Relaxed crystal structures

MnCo2 (P-3m1), relaxed in r2SCAN:
{"group": "P-3m1", "cell": {"a": 4.022, "c": 2.535}, "sites": [["Mn", "1a", 0, 0, 0], ["Co", "2d", "1/3", "2/3", 0.3563]]}
